Relaxed structures: Fm-3m NaCl(100) on R-3m RbPrSe2(10-11)

9 cells of NaCl(100) on 4 of RbPrSe2(10-11), with [01-3] along [1-210]; the film is strained by +3.6% and −2.2% in the plane and −0.1% along its normal. The learned potential PET-MAD placed the film on the substrate, for up to three pairs of terminations. DFT then relaxed up to 6 Å on each side of the interface, with the rest of the substrate held and the rest of the film rigid, and the same atoms of each slab alone.

The interface (63 Cl, 63 Na, 20 Pr, 20 Rb and 40 Se atoms), relaxed in r2SCAN+rVV10:
206
Lattice="-8.7556 0 0 4.3778 -16.0454 0 0 0 51.2" pbc="T T F"
Rb -0.034 -10.836 6.603
Rb -2.223 -2.813 6.603
Se 2.15 -8.507 7.522
Se -2.15 -8.441 7.483
Se -0.039 -0.484 7.522
Se -4.338 -0.418 7.483
Pr -2.205 -15.024 8.61
Pr -4.394 -7.002 8.61
Pr 2.206 -14.936 8.657
Pr 0.017 -6.913 8.657
Se -4.351 -13.073 9.515
Se -0.025 -13.004 9.457
Se -6.54 -5.05 9.515
Se -2.214 -4.981 9.457
Rb -2.228 -10.504 10.3
Rb 2.233 -10.521 10.315
Rb -4.417 -2.481 10.3
Rb 0.044 -2.498 10.315
Se -2.178 -16.007 11.352
Se 2.18 -16.01 11.36
Se -4.367 -7.984 11.352
Se -0.009 -7.987 11.36
Pr -4.378 -14.124 12.302
Pr 0 -14.124 12.302
Pr -6.567 -6.102 12.302
Pr -2.189 -6.102 12.302
Se -2.189 -12.323 13.295
Se 2.189 -12.323 13.295
Se -4.378 -4.3 13.295
Se 0 -4.3 13.295
Rb -4.378 -9.814 14.174
Rb 0 -9.814 14.174
Rb -6.567 -1.792 14.174
Rb -2.189 -1.792 14.174
Se -4.378 -15.329 15.054
Se 0 -15.329 15.054
Se -6.567 -7.306 15.054
Se -2.189 -7.306 15.054
Pr -2.189 -13.527 16.046
Pr 2.189 -13.527 16.046
Pr -4.378 -5.504 16.046
Pr 0 -5.504 16.046
Se -4.378 -11.726 17.039
Se 0 -11.726 17.039
Se -6.567 -3.703 17.039
Se -2.189 -3.703 17.039
Rb -2.189 -9.217 17.918
Rb 2.189 -9.217 17.918
Rb -4.378 -1.194 17.918
Rb 0 -1.194 17.918
Se -2.189 -14.732 18.798
Se 2.189 -14.732 18.798
Se -4.378 -6.709 18.798
Se 0 -6.709 18.798
Pr -4.38 -12.951 19.797
Pr -0.008 -12.963 19.793
Pr -6.577 -4.918 19.793
Pr -2.168 -4.911 19.77
Se -2.184 -11.085 20.738
Se 2.173 -11.088 20.722
Se -4.377 -3.029 20.713
Se 0.009 -3.119 20.781
Rb -4.418 -8.574 21.724
Rb 0.063 -8.567 21.799
Rb -6.669 -0.573 21.838
Rb -2.109 -0.554 21.76
Se -6.499 -6.075 22.508
Se -2.21 -6.092 22.499
Se -0.008 -14.077 22.58
Se -4.417 -14.032 22.581
Pr -4.355 -4.162 23.335
Pr -2.236 -12.146 23.418
Pr 2.181 -12.087 23.418
Pr 0.039 -4.328 23.544
Se -2.151 -2.61 24.477
Se -0.051 -10.658 24.618
Se -4.386 -10.572 24.558
Se -6.52 -2.732 24.665
Rb -2.211 -8.052 25.161
Rb -4.372 -0.165 25.223
Cl 0.097 -5.803 26.091
Na -0.022 -2.212 26.695
Na 1.518 -7.946 27.461
Cl -4.497 -6.765 27.522
Na -0.288 -11.332 27.614
Cl 0.524 -14.095 27.716
Na -4.933 -3.939 27.661
Cl 3.931 -15.765 27.789
Na -3.856 -9.759 27.795
Na 3.178 -13.094 27.939
Cl -2.904 -12.326 27.853
Cl 2.316 -10.5 27.959
Cl -1.184 -8.692 28.015
Na -1.858 -5.97 28.019
Cl -5.628 -1.348 27.982
Na -2.213 -14.891 28.105
Cl -2.29 -3.315 28.065
Na -2.953 -0.69 28.221
Cl 1.633 -7.684 30.508
Cl -5.154 -4.229 30.542
Cl -3.738 -9.541 30.642
Na -4.454 -6.89 30.558
Na 3.927 -15.829 30.677
Na 0.48 -13.979 30.662
Cl 3.149 -13.142 30.675
Na -2.939 -12.2 30.667
Cl -0.287 -11.354 30.653
Na 2.349 -10.426 30.676
Na -1.025 -8.701 30.706
Cl -1.73 -5.995 30.701
Na -2.413 -3.299 30.746
Cl 0.257 -2.442 30.698
Na -5.871 -1.542 30.699
Cl -2.188 -14.885 30.751
Na 0.943 -5.055 30.79
Cl -3.152 -0.607 30.804
Cl 3.863 -15.789 33.466
Na -2.217 -14.897 33.466
Cl 0.458 -14.006 33.466
Na 3.134 -13.114 33.466
Cl -2.947 -12.223 33.466
Na -0.271 -11.332 33.466
Cl 2.404 -10.44 33.466
Na -3.676 -9.549 33.466
Cl -1.001 -8.657 33.466
Na 1.674 -7.766 33.466
Cl -4.406 -6.874 33.466
Na -1.731 -5.983 33.466
Cl 0.945 -5.092 33.466
Na -5.136 -4.2 33.466
Cl -2.46 -3.309 33.466
Na 0.215 -2.417 33.466
Cl -5.865 -1.526 33.466
Na -3.19 -0.634 33.466
Na 3.863 -15.789 36.24
Cl -2.217 -14.897 36.24
Na 0.458 -14.006 36.24
Cl 3.134 -13.114 36.24
Na -2.947 -12.223 36.24
Cl -0.271 -11.332 36.24
Na 2.404 -10.44 36.24
Cl -3.676 -9.549 36.24
Na -1.001 -8.657 36.24
Cl 1.674 -7.766 36.24
Na -4.406 -6.874 36.24
Cl -1.731 -5.983 36.24
Na 0.945 -5.092 36.24
Cl -5.136 -4.2 36.24
Na -2.46 -3.309 36.24
Cl 0.215 -2.417 36.24
Na -5.865 -1.526 36.24
Cl -3.19 -0.634 36.24
Cl 3.863 -15.789 39.013
Na -2.217 -14.897 39.013
Cl 0.458 -14.006 39.013
Na 3.134 -13.114 39.013
Cl -2.947 -12.223 39.013
Na -0.271 -11.332 39.013
Cl 2.404 -10.44 39.013
Na -3.676 -9.549 39.013
Cl -1.001 -8.657 39.013
Na 1.674 -7.766 39.013
Cl -4.406 -6.874 39.013
Na -1.731 -5.983 39.013
Cl 0.945 -5.092 39.013
Na -5.136 -4.2 39.013
Cl -2.46 -3.309 39.013
Na 0.215 -2.417 39.013
Cl -5.865 -1.526 39.013
Na -3.19 -0.634 39.013
Na 3.874 -15.781 41.804
Cl -2.217 -14.896 41.774
Na 0.469 -13.998 41.804
Cl 3.134 -13.113 41.774
Na -2.936 -12.216 41.804
Cl -0.271 -11.331 41.774
Na 2.415 -10.433 41.804
Cl -3.676 -9.548 41.774
Na -0.99 -8.65 41.804
Cl 1.674 -7.765 41.774
Na -4.395 -6.867 41.804
Cl -1.731 -5.982 41.774
Na 0.956 -5.084 41.804
Cl -5.136 -4.199 41.774
Na -2.449 -3.302 41.804
Cl 0.215 -2.417 41.774
Na -5.854 -1.519 41.804
Cl -3.19 -0.634 41.774
Na -2.216 -14.895 44.505
Na 3.135 -13.113 44.505
Na -0.27 -11.33 44.505
Na -3.675 -9.547 44.505
Na 1.676 -7.764 44.505
Na -1.729 -5.981 44.505
Na -5.134 -4.198 44.505
Na 0.216 -2.416 44.505
Na -3.188 -0.633 44.505
Cl 3.864 -15.789 44.609
Cl 0.459 -14.006 44.609
Cl -2.946 -12.223 44.609
Cl 2.404 -10.44 44.609
Cl -1.001 -8.657 44.609
Cl -4.406 -6.875 44.609
Cl 0.945 -5.092 44.609
Cl -2.46 -3.309 44.609
Cl -5.865 -1.526 44.609

The strained slab of Fm-3m NaCl(100) alone (63 Cl and 63 Na atoms), relaxed in r2SCAN+rVV10:
126
Lattice="-8.7556 0 0 4.3778 -16.0454 0 0 0 30.24" pbc="T T F"
Cl 3.85 -15.803 6.757
Cl 0.446 -14.022 6.756
Cl -2.96 -12.238 6.756
Cl 2.39 -10.453 6.753
Cl -1.016 -8.671 6.755
Cl -4.422 -6.887 6.757
Cl 0.929 -5.11 6.755
Cl -2.473 -3.32 6.757
Cl -5.878 -1.542 6.751
Na -2.232 -14.913 6.857
Na 3.119 -13.128 6.861
Na -0.282 -11.347 6.862
Na -3.686 -9.561 6.859
Na 1.661 -7.78 6.859
Na -1.75 -5.997 6.861
Na -5.152 -4.215 6.856
Na 0.204 -2.43 6.859
Na -3.201 -0.65 6.862
Na 2.39 -10.453 9.549
Na -1.015 -8.672 9.549
Na 0.933 -5.107 9.544
Na -2.468 -3.32 9.549
Na 3.851 -15.802 9.551
Cl -2.231 -14.912 9.585
Na 0.443 -14.021 9.551
Cl 3.119 -13.128 9.587
Na -2.964 -12.236 9.55
Cl -0.283 -11.345 9.586
Cl -3.692 -9.563 9.588
Cl 1.659 -7.779 9.584
Na -4.421 -6.887 9.551
Cl -1.744 -5.997 9.584
Cl -5.151 -4.216 9.584
Cl 0.203 -2.432 9.585
Na -5.875 -1.54 9.551
Cl -3.204 -0.65 9.586
Cl 3.85 -15.802 12.346
Na -2.231 -14.911 12.346
Cl 0.445 -14.02 12.346
Na 3.12 -13.128 12.346
Cl -2.96 -12.237 12.346
Na -0.285 -11.345 12.346
Cl 2.39 -10.454 12.346
Na -3.69 -9.563 12.346
Cl -1.014 -8.671 12.346
Na 1.661 -7.78 12.346
Cl -4.419 -6.888 12.346
Na -1.744 -5.997 12.346
Cl 0.931 -5.106 12.346
Na -5.149 -4.214 12.346
Cl -2.474 -3.323 12.346
Na 0.202 -2.431 12.346
Cl -5.879 -1.54 12.346
Na -3.203 -0.648 12.346
Na 3.85 -15.802 15.119
Cl -2.231 -14.911 15.119
Na 0.445 -14.02 15.119
Cl 3.12 -13.128 15.119
Na -2.96 -12.237 15.119
Cl -0.285 -11.345 15.119
Na 2.39 -10.454 15.119
Cl -3.69 -9.563 15.119
Na -1.014 -8.671 15.119
Cl 1.661 -7.78 15.119
Na -4.419 -6.888 15.119
Cl -1.744 -5.997 15.119
Na 0.931 -5.106 15.119
Cl -5.149 -4.214 15.119
Na -2.474 -3.323 15.119
Cl 0.202 -2.431 15.119
Na -5.879 -1.54 15.119
Cl -3.203 -0.648 15.119
Cl 3.85 -15.802 17.892
Na -2.231 -14.911 17.892
Cl 0.445 -14.02 17.892
Na 3.12 -13.128 17.892
Cl -2.96 -12.237 17.892
Na -0.285 -11.345 17.892
Cl 2.39 -10.454 17.892
Na -3.69 -9.563 17.892
Cl -1.014 -8.671 17.892
Na 1.661 -7.78 17.892
Cl -4.419 -6.888 17.892
Na -1.744 -5.997 17.892
Cl 0.931 -5.106 17.892
Na -5.149 -4.214 17.892
Cl -2.474 -3.323 17.892
Na 0.202 -2.431 17.892
Cl -5.879 -1.54 17.892
Na -3.203 -0.648 17.892
Na 3.861 -15.795 20.683
Cl -2.231 -14.91 20.653
Na 0.456 -14.012 20.683
Cl 3.12 -13.127 20.653
Na -2.949 -12.23 20.683
Cl -0.285 -11.345 20.653
Na 2.401 -10.447 20.683
Cl -3.69 -9.562 20.653
Na -1.004 -8.664 20.683
Cl 1.661 -7.779 20.653
Na -4.409 -6.881 20.683
Cl -1.744 -5.996 20.653
Na 0.942 -5.098 20.683
Cl -5.149 -4.213 20.653
Na -2.463 -3.316 20.683
Cl 0.201 -2.43 20.653
Na -5.868 -1.533 20.683
Cl -3.204 -0.647 20.653
Na -2.229 -14.909 23.384
Na 3.121 -13.126 23.384
Na -0.284 -11.344 23.384
Na -3.689 -9.561 23.384
Na 1.662 -7.778 23.384
Na -1.743 -5.995 23.384
Na -5.148 -4.212 23.384
Na 0.203 -2.429 23.384
Na -3.202 -0.647 23.384
Cl 3.85 -15.803 23.489
Cl 0.445 -14.02 23.489
Cl -2.96 -12.237 23.489
Cl 2.391 -10.454 23.489
Cl -1.014 -8.671 23.489
Cl -4.419 -6.888 23.489
Cl 0.931 -5.106 23.489
Cl -2.474 -3.323 23.489
Cl -5.878 -1.54 23.489
